Relaxed crystal structures

Ge2Se3 (P-31m), relaxed in optB86b-vdW:
{"group": "P-31m", "cell": {"a": 6.534, "c": 7.454}, "sites": [["Ge", "4h", "1/3", "2/3", 0.1656], ["Se", "6k", 0.3173, 0, 0.2844]]}

Rb2Se3 (Cmc21), relaxed in optB86b-vdW:
{"group": "Cmc2_1", "cell": {"a": 7.708, "b": 10.919, "c": 7.758}, "sites": [["Rb", "4a", 0, 0.0812, 0], ["Rb", "4a", 0, 0.4052, 0.2202], ["Se", "4a", 0, 0.2869, 0.6652], ["Se", "8b", 0.246, 0.3354, 0.8501]]}

Tl2Se3 (C2/c), relaxed in optB86b-vdW:
{"group": "C2/c", "cell": {"a": 12.407, "b": 6.349, "c": 7.431, "beta": 109.62}, "sites": [["Tl", "8f", 0.1102, 0.166, 0.4689], ["Se", "4e", 0, 0.636, 0.25], ["Se", "8f", 0.1852, 0.3413, 0.0667]]}

Tl2Se3 (P21/c), relaxed in optB86b-vdW:
{"group": "P2_1/c", "cell": {"a": 7.054, "b": 11.657, "c": 7.41, "beta": 103.4}, "sites": [["Tl", "4e", 0.1666, 0.8116, 1.0609], ["Tl", "4e", 0.5712, 0.9098, 0.8125], ["Se", "4e", 0.4176, 0.8321, 0.3981], ["Se", "4e", 0.8853, 0.6454, 0.0695], ["Se", "4e", 0.1081, 0.9723, 0.7808]]}
